Relaxed structures: P-6m2 WC(10-10) on P41212 TeO2(100)

13 cells of WC(10-10) on 3 of TeO2(100), with [1-21-9] along [011]; the film is strained by +2.4% and −0.6% in the plane and −0.4% along its normal. The learned potential PET-MAD placed the film on the substrate, for up to three pairs of terminations. DFT then relaxed up to 6 Å on each side of the interface, with the rest of the substrate held and the rest of the film rigid, and the same atoms of each slab alone.

The strained slab of P-6m2 WC(10-10) alone (65 C and 65 W atoms), relaxed in r2SCAN+rVV10:
130
Lattice="4.7759 7.6001 0 -9.5518 7.6001 0 0 0 24" pbc="T T F"
C -1.521 1.629 6.715
C 0.684 3.383 6.715
C -3.358 3.968 6.715
C 2.888 5.137 6.715
C -1.153 5.722 6.715
C -5.194 6.306 6.715
C 1.051 7.476 6.715
C -2.99 8.06 6.715
C -7.031 8.645 6.715
C -0.786 9.814 6.715
C -4.827 10.399 6.715
C -2.623 12.153 6.715
C -4.46 14.491 6.715
W 0.5 1.337 7.309
W -1.337 3.676 7.309
W 0.867 5.43 7.309
W -3.174 6.014 7.309
W -7.215 6.599 7.309
W 3.071 7.184 7.309
W -0.97 7.768 7.309
W -5.011 8.353 7.309
W 1.235 9.522 7.309
W -2.807 10.107 7.309
W -6.848 10.691 7.309
W -0.602 11.86 7.309
W -4.644 12.445 7.308
C -2.439 2.799 9.019
C -0.235 4.553 9.019
C -4.276 5.137 9.019
C 1.969 6.306 9.019
C -2.072 6.891 9.019
C -6.113 7.476 9.019
C 4.174 8.06 9.019
C 0.133 8.645 9.019
C -3.909 9.229 9.019
C -7.95 9.814 9.019
C -1.704 10.983 9.019
C -5.745 11.568 9.019
C -3.541 13.322 9.019
W -0.419 2.506 9.836
W 1.786 4.26 9.836
W -2.255 4.845 9.836
W -6.296 5.429 9.836
W -0.051 6.599 9.836
W -4.092 7.183 9.836
W -8.133 7.768 9.836
W 2.153 8.353 9.836
W -1.888 8.937 9.836
W -5.929 9.522 9.836
W 0.316 10.691 9.836
W -3.725 11.276 9.836
W -5.562 13.614 9.836
C -1.52 1.628 11.511
C 0.684 3.382 11.511
C -3.357 3.967 11.511
C 2.888 5.136 11.511
C -1.153 5.721 11.511
C -5.194 6.305 11.511
C 1.051 7.474 11.511
C -2.99 8.059 11.511
C -7.031 8.644 11.511
C -0.786 9.813 11.511
C -4.827 10.398 11.511
C -2.622 12.152 11.511
C -4.459 14.49 11.511
W 0.499 1.339 12.339
W -1.338 3.677 12.339
W 0.867 5.431 12.339
W -3.174 6.016 12.339
W -7.216 6.6 12.339
W 3.071 7.185 12.339
W -0.97 7.769 12.339
W -5.011 8.354 12.339
W 1.234 9.523 12.339
W -2.807 10.108 12.339
W -6.848 10.693 12.339
W -0.603 11.862 12.339
W -4.644 12.446 12.339
C -2.442 2.799 14.011
C -0.238 4.553 14.011
C -4.279 5.137 14.011
C 1.966 6.307 14.011
C -2.075 6.891 14.011
C -6.116 7.476 14.011
C 4.17 8.06 14.011
C 0.129 8.645 14.011
C -3.912 9.23 14.011
C -7.953 9.814 14.011
C -1.708 10.984 14.011
C -5.749 11.568 14.011
C -3.544 13.322 14.011
W -0.42 2.509 14.858
W 1.784 4.263 14.858
W -2.257 4.847 14.858
W -6.298 5.432 14.858
W -0.053 6.601 14.858
W -4.094 7.186 14.858
W -8.135 7.77 14.858
W 2.151 8.355 14.858
W -1.89 8.94 14.858
W -5.931 9.524 14.858
W 0.315 10.694 14.858
W -3.727 11.278 14.858
W -5.563 13.617 14.858
C -1.524 1.632 16.566
C 0.68 3.386 16.566
C -3.361 3.97 16.566
C 2.884 5.14 16.566
C -1.157 5.724 16.566
C -5.198 6.309 16.566
C 1.047 7.478 16.566
C -2.994 8.063 16.566
C -7.035 8.647 16.566
C -0.79 9.817 16.566
C -4.831 10.401 16.566
C -2.627 12.155 16.566
C -4.463 14.494 16.566
W 0.498 1.341 17.268
W -1.339 3.68 17.268
W 0.866 5.433 17.268
W -3.176 6.018 17.268
W -7.217 6.603 17.268
W 3.07 7.187 17.268
W -0.971 7.772 17.268
W -5.012 8.357 17.268
W 1.233 9.526 17.268
W -2.808 10.11 17.268
W -6.849 10.695 17.268
W -0.604 11.864 17.268
W -4.645 12.449 17.268
